Relaxed crystal structures

Ta3Pt5Sb5 (C2), relaxed in r2SCAN:
{"group": "I2", "cell": {"a": 9.757, "b": 6.305, "c": 9.71, "beta": 89.85}, "sites": [["Ta", "2a", 0, 0, 0], ["Ta", "4c", 0.3002, 0.5054, 0.1027], ["Pt", "4c", 0.1126, 0.2347, 0.1925], ["Pt", "4c", 0.8042, 0.7559, 0.0781], ["Pt", "2b", 0, 0.7982, 0.5], ["Sb", "2a", 0, 0.4923, 0], ["Sb", "4c", 0.3274, 0.0062, 0.096], ["Sb", "4c", 0.8837, 0.0114, 0.2897]]}

Th3Pt4Sb4 (P-43m), relaxed in r2SCAN:
{"group": "P-43m", "cell": {"a": 6.746}, "sites": [["Th", "3c", 0, 0.5, 0.5], ["Pt", "4e", 0.2628, 0.2628, 0.2628], ["Sb", "1b", 0.5, 0.5, 0.5], ["Sb", "3d", 0.5, 0, 0]]}

Zr3Pt4Sb4 (Cm), relaxed in r2SCAN:
{"group": "Cm", "cell": {"a": 14.87, "b": 4.507, "c": 7.733, "beta": 100.51}, "sites": [["Zr", "2a", 0.25, 0, 0.75], ["Zr", "2a", 0.5031, 0, 0.4977], ["Zr", "2a", 0.7546, 0, 0.2484], ["Pt", "2a", 0.0682, 0, 0.6715], ["Pt", "2a", 0.3153, 0, 0.4365], ["Pt", "2a", 0.5713, 0, 0.2019], ["Pt", "2a", 0.8036, 0, 0.9332], ["Sb", "2a", 0.1244, 0, 0.3571], ["Sb", "2a", 0.386, 0, 0.1141], ["Sb", "2a", 0.6155, 0, 0.8809], ["Sb", "2a", 0.8816, 0, 0.6391]]}

Zr3Pt4Sb4 (Pc), relaxed in r2SCAN:
{"group": "Pc", "cell": {"a": 7.77, "b": 8.958, "c": 7.784, "beta": 109.77}, "sites": [["Zr", "2a", 0.4989, 0.877, 0.5038], ["Zr", "2a", -0.0009, 0.373, -0.0014], ["Zr", "2a", 0.5, 0.3748, 0.5], ["Pt", "2a", 0.1371, 0.8648, 0.3955], ["Pt", "2a", 0.604, 0.8739, 0.8721], ["Pt", "2a", 0.1335, 0.3889, 0.3659], ["Pt", "2a", 0.6224, 0.3749, 0.8741], ["Sb", "2a", 0.7658, 0.8851, 0.2526], ["Sb", "2a", 0.2273, 0.8841, 0.757], ["Sb", "2a", 0.7591, 0.3651, 0.2602], ["Sb", "2a", 0.24, 0.3609, 0.7346]]}
